Relaxed structures from a DFT study of a free-standing (111) film of 4 cation layers cut from polar orthorhombic (Pca21) Hf0.5Zr0.5O2; polar axis c, Hf and Zr in alternate planes, 1×2 cell, with 1 × (O²⁻ added on the positive face and O²⁻ taken off on the negative face) per 91 Å² cell

They can include metastable forms, forms that only their symmetry keeps from distorting, and reference structures, such as a clean host or a free molecule. Many lattices were held, and may come from another functional. Learned potentials proposed many of the starting structures, and made any amorphous part.

A film (16 Hf, 64 O and 16 Zr atoms), relaxed in r2SCAN+rVV10:
96
Lattice="7.1419 0 0 7.0829 12.7104 0 0 0 25.2" pbc="T T F"
O 9.434 6.567 6.988
O 0.865 0.321 7.339
O 5.304 5.976 7.343
O 7.146 8.801 7.34
O 12.346 12.053 7.32
O 3.568 2.475 7.434
O 10.965 8.821 7.882
O 9.083 10.358 7.922
O 6.627 2.701 7.961
Zr 3.283 5.243 8.023
Hf 5.107 1.304 8.197
Zr 1.769 1.872 8.151
Zr 5.618 7.896 8.157
Hf 8.945 8.158 8.164
Zr 7.233 11.371 8.203
O 8.782 4.06 8.434
Hf 6.696 4.716 8.415
Hf 11.007 10.927 8.388
O 3.346 0.23 8.845
O 7.298 6.648 8.936
O 5.678 10.122 9.185
O 4.926 4.636 9.38
O 10.039 6.638 9.447
O 6.196 0.201 9.541
O 8.225 11.672 9.936
O 4.532 2.108 10.128
O 8.195 8.646 10.143
O 1.614 1.672 10.197
O 5.253 7.733 10.24
O 7.178 4.527 10.504
O 10.745 10.914 10.482
Zr 3.423 0.469 10.964
Zr 7.105 6.829 11.032
Zr 5.28 3.642 11.179
Hf 12.385 9.683 11.218
Zr 8.844 10.181 11.242
Hf 7.157 0.188 11.301
Hf 10.791 6.603 11.338
Hf 8.762 3.409 11.361
O 3.276 4.534 11.356
O 10.542 8.625 11.809
O 6.758 10.908 11.769
O 6.948 2.264 11.89
O 5.489 5.764 12.017
O 5.091 0.239 12.111
O 8.75 6.536 12.11
O 9.073 12.206 12.177
O 2.866 2.081 12.409
O 6.425 8.37 12.388
O 11.67 10.395 13.131
O 8.179 4.073 13.213
O 5.156 3.451 13.296
O 8.684 9.799 13.278
O 7.236 0.303 13.621
O 10.767 6.61 13.573
Zr 10.553 8.818 13.94
Zr 7.015 2.432 14.012
Zr 12.446 12.05 14.013
Hf 5.257 5.378 14.178
Zr 8.921 5.734 14.193
Hf 8.761 11.735 14.236
Hf 3.592 2.239 14.302
O 6.946 6.523 14.292
Hf 7.053 8.658 14.31
O 3.371 0.171 14.366
O 3.329 4.284 14.824
O 6.889 10.69 14.837
O 5.441 1.473 14.985
O 8.947 7.885 15.034
O 5.048 8.41 15.04
O 1.607 2.098 15.11
O 10.059 10.389 15.299
O 6.558 4.09 15.355
O 4.723 5.976 16.062
O 12.229 11.896 16.103
O 8.814 5.638 16.322
O 8.356 12.286 16.285
O 6.981 8.714 16.487
O 3.688 2.368 16.576
Zr 3.49 4.437 16.963
Zr 6.848 10.85 17.032
Hf 5.257 0.93 17.111
Zr 1.77 1.511 17.059
Hf 8.592 7.591 17.099
Zr 5.186 7.694 17.055
Hf 10.41 10.923 17.174
O 6.924 2.153 17.28
Hf 7.033 4.39 17.255
O 12.019 9.778 17.627
O 6.915 6.537 17.81
O 10.445 7.403 17.805
O 8.776 9.9 17.75
O 3.369 0.186 17.853
O 8.907 3.584 17.856
O 5.173 4.233 18.009
O 13.476 12.352 18.212

A film (16 Hf, 64 O and 16 Zr atoms), relaxed in r2SCAN+rVV10:
96
Lattice="7.1419 0 0 7.0829 12.7104 0 0 0 24.9" pbc="T T F"
O 8.771 5.658 7.014
O 8.216 12.687 6.988
O 5.519 4.57 7.093
O 12.279 12.113 7.127
O 3.624 2.404 7.178
O 7.204 9.064 7.207
O 3.922 6.88 7.324
O 7.042 2.475 7.748
O 10.311 9.2 7.749
Zr 3.663 4.871 7.788
Zr 7.085 11.24 7.803
Hf 8.886 7.633 7.915
Hf 5.25 1.383 7.988
Zr 1.87 1.627 7.951
Hf 7.287 4.642 7.991
Zr 5.407 8.107 7.986
Hf 10.825 11.061 8.292
O 6.906 6.696 8.446
O 3.46 0.35 8.751
O 9.164 3.706 8.809
O 12.591 10.08 8.825
O 8.714 11.037 8.995
O 6.455 0.093 9.199
O 4.568 5.164 9.525
O 9.422 6.535 9.473
O 4.733 2.225 9.825
O 7.998 8.575 9.846
O 1.595 1.446 10.018
O 5.127 7.783 9.976
O 7.145 4.602 10.129
O 10.838 11.011 10.361
Zr 7.124 6.831 10.678
Zr 3.476 0.514 10.85
Hf 8.777 3.398 10.924
Zr 8.869 10.076 10.862
Zr 5.286 3.811 10.955
Hf 10.712 6.524 11.036
Hf 12.405 9.68 10.975
Hf 7.199 0.286 11.065
O 6.87 10.913 11.133
O 3.229 4.524 11.446
O 10.483 8.646 11.503
O 6.986 2.335 11.585
O 8.996 12.152 11.734
O 5.206 0.286 11.845
O 5.559 5.822 11.826
O 8.65 6.617 11.957
O 2.874 2.081 12.107
O 6.415 8.387 12.114
O 8.124 4.111 12.879
O 11.781 10.397 12.855
O 5.18 3.463 13.025
O 8.674 9.825 12.969
O 7.276 0.309 13.317
O 10.765 6.647 13.278
Zr 10.544 8.818 13.635
Zr 7.053 2.493 13.714
Zr 12.473 12.078 13.782
O 3.382 0.172 13.934
Hf 5.255 5.422 13.909
Zr 8.904 5.722 13.862
Hf 8.774 11.721 13.927
Hf 3.618 2.277 14.013
Hf 7.055 8.655 14.026
O 6.936 6.557 14.129
O 3.34 4.298 14.536
O 6.903 10.713 14.559
O 5.457 1.481 14.687
O 1.633 2.121 14.808
O 8.962 7.915 14.751
O 5.041 8.438 14.763
O 10.082 10.417 14.996
O 6.565 4.107 15.074
O 4.688 6.004 15.8
O 12.211 11.936 15.826
O 8.827 5.638 16.045
O 8.393 12.315 15.951
O 6.995 8.733 16.219
O 3.696 2.368 16.263
Zr 3.496 4.44 16.67
Hf 5.274 0.966 16.833
Zr 1.779 1.521 16.765
Hf 8.589 7.563 16.785
Zr 5.181 7.729 16.765
Zr 6.885 10.865 16.761
Hf 10.421 10.956 16.885
O 6.943 2.172 16.975
Hf 7.046 4.406 16.972
O 12.039 9.824 17.345
O 6.902 6.534 17.518
O 10.43 7.489 17.521
O 8.752 10.016 17.478
O 3.379 0.214 17.577
O 8.922 3.585 17.572
O 5.18 4.216 17.714
O 13.517 12.395 17.912

A film (16 Hf, 64 O and 16 Zr atoms), relaxed in r2SCAN+rVV10:
96
Lattice="7.1419 0 0 7.0829 12.7104 0 0 0 25.2" pbc="T T F"
O 9.051 10.989 6.99
O 4.532 6.388 7.311
O 12.266 11.93 7.327
O 3.375 2.852 7.378
O 8.659 5.711 7.435
O 0.392 0.456 7.522
O 7.179 8.767 7.477
Zr 7.223 11.119 7.912
O 6.835 2.765 8.022
Zr 3.451 4.865 8.078
Hf 5.493 1.091 8.228
Zr 1.822 1.784 8.226
O 10.443 8.852 8.153
Hf 10.567 10.998 8.232
Hf 8.729 7.671 8.322
Zr 5.362 7.997 8.261
Hf 7.23 4.656 8.607
O 3.393 0.378 8.728
O 6.915 6.661 9.027
O 12.693 9.999 9.052
O 9.001 3.716 9.202
O 5.14 4.584 9.237
O 8.533 11.128 9.432
O 9.906 6.388 9.538
O 6.2 0.02 9.676
O 4.655 2.08 10.092
O 8.181 8.457 10.195
O 1.591 1.394 10.274
O 5.089 7.76 10.302
O 10.789 11.003 10.482
O 7.228 4.62 10.686
Zr 3.552 0.446 10.938
Zr 5.294 3.68 11.139
Hf 12.356 9.739 11.13
Zr 7.004 6.855 11.152
Zr 8.892 10.107 11.179
Hf 8.835 3.317 11.299
Hf 7.211 0.215 11.396
O 3.349 4.499 11.408
Hf 10.688 6.605 11.375
O 6.864 10.871 11.524
O 10.487 8.678 11.817
O 6.985 2.282 11.882
O 5.412 5.796 12.043
O 9.058 12.146 12.058
O 5.163 0.255 12.168
O 8.707 6.57 12.191
O 2.953 2.033 12.364
O 6.361 8.418 12.407
O 11.717 10.424 13.11
O 8.27 4.042 13.205
O 5.197 3.459 13.292
O 8.665 9.808 13.278
O 7.271 0.293 13.609
O 10.739 6.629 13.609
Zr 10.552 8.84 13.937
Zr 7.044 2.472 14.006
Zr 12.439 12.055 14.056
Hf 5.23 5.386 14.184
Zr 8.895 5.723 14.195
Hf 8.778 11.722 14.214
O 3.372 0.172 14.322
Hf 3.621 2.249 14.282
O 6.925 6.539 14.281
Hf 7.048 8.673 14.317
O 3.362 4.282 14.833
O 6.89 10.71 14.844
O 5.46 1.481 14.984
O 8.939 7.911 15.047
O 1.635 2.095 15.096
O 5.039 8.43 15.053
O 6.604 4.12 15.338
O 10.088 10.409 15.29
O 4.733 5.982 16.081
O 12.224 11.921 16.129
O 8.829 5.649 16.333
O 8.387 12.284 16.267
O 6.979 8.731 16.496
O 3.7 2.366 16.569
Zr 1.785 1.512 17.047
Zr 3.506 4.437 16.965
Zr 6.864 10.865 17.042
Hf 5.273 0.959 17.122
Hf 8.597 7.605 17.096
Zr 5.186 7.713 17.058
Hf 10.416 10.946 17.178
O 6.945 2.168 17.258
Hf 7.057 4.407 17.252
O 12.027 9.807 17.639
O 8.775 9.928 17.749
O 6.92 6.546 17.808
O 10.448 7.439 17.811
O 3.378 0.201 17.868
O 8.923 3.588 17.855
O 5.194 4.217 18.001
O 13.515 12.384 18.21

A film (16 Hf, 64 O and 16 Zr atoms), relaxed in r2SCAN+rVV10:
96
Lattice="7.1419 0 0 7.0829 12.7104 0 0 0 24.9" pbc="T T F"
O 4.647 6.325 6.988
O 12.3 12.014 6.994
O 8.722 5.744 7.121
O 9.041 10.923 7.087
O 3.639 2.714 7.195
O 7.154 8.733 7.164
O 0.397 0.526 7.285
O 6.776 2.837 7.733
Zr 3.527 4.877 7.804
O 10.56 8.823 7.751
Zr 7.186 11.247 7.784
Hf 5.346 1.277 7.903
Zr 5.398 7.97 7.943
Zr 1.86 1.758 7.971
Hf 8.768 7.727 7.984
Hf 10.814 10.99 7.968
Hf 7.276 4.697 8.294
O 3.362 0.339 8.438
O 6.985 6.689 8.748
O 9.041 3.72 8.837
O 12.696 10.053 8.784
O 5.168 4.663 8.988
O 9.958 6.428 9.207
O 5.942 0.155 9.414
O 8.116 11.514 9.52
O 4.507 2.187 9.815
O 8.225 8.568 9.827
O 1.598 1.43 9.974
O 5.113 7.78 9.999
O 10.683 10.957 10.103
O 7.28 4.64 10.368
Zr 3.56 0.463 10.65
Zr 5.328 3.7 10.854
Zr 7.012 6.867 10.851
Hf 12.3 9.733 10.89
Zr 8.818 10.158 10.938
Hf 7.19 0.169 11.015
Hf 8.858 3.328 10.99
O 3.348 4.528 11.115
Hf 10.707 6.616 11.066
O 6.733 10.894 11.445
O 6.974 2.281 11.531
O 10.483 8.676 11.526
O 5.44 5.797 11.736
O 9.103 12.153 11.817
O 5.126 0.291 11.894
O 8.717 6.607 11.87
O 2.918 2.037 12.091
O 6.354 8.421 12.104
O 11.622 10.444 12.815
O 8.254 4.052 12.883
O 5.198 3.455 12.985
O 8.651 9.799 12.984
O 7.281 0.308 13.278
O 10.746 6.622 13.3
Zr 7.05 2.453 13.668
Zr 10.535 8.831 13.652
Zr 12.466 12.052 13.738
Hf 5.236 5.377 13.886
Zr 8.899 5.718 13.884
Hf 8.785 11.74 13.919
Hf 3.625 2.237 13.989
O 6.927 6.537 13.967
Hf 7.045 8.671 14.026
O 3.38 0.174 14.071
O 3.361 4.28 14.525
O 6.888 10.708 14.54
O 5.479 1.47 14.678
O 8.933 7.9 14.745
O 5.036 8.435 14.75
O 1.629 2.105 14.794
O 6.6 4.108 15.03
O 10.055 10.395 15.006
O 4.736 5.982 15.774
O 12.227 11.904 15.816
O 8.822 5.644 16.019
O 8.356 12.299 15.968
O 6.979 8.726 16.191
O 3.706 2.367 16.264
Zr 1.782 1.514 16.739
Zr 3.503 4.435 16.66
Zr 6.864 10.866 16.742
Hf 5.271 0.947 16.808
Hf 8.593 7.595 16.798
Zr 5.186 7.708 16.763
Hf 7.05 4.393 16.942
Hf 10.42 10.936 16.882
O 6.94 2.166 16.97
O 12.024 9.792 17.343
O 8.923 3.588 17.549
O 6.92 6.543 17.509
O 10.445 7.422 17.508
O 8.772 9.927 17.454
O 3.375 0.196 17.554
O 5.189 4.224 17.698
O 13.494 12.372 17.912
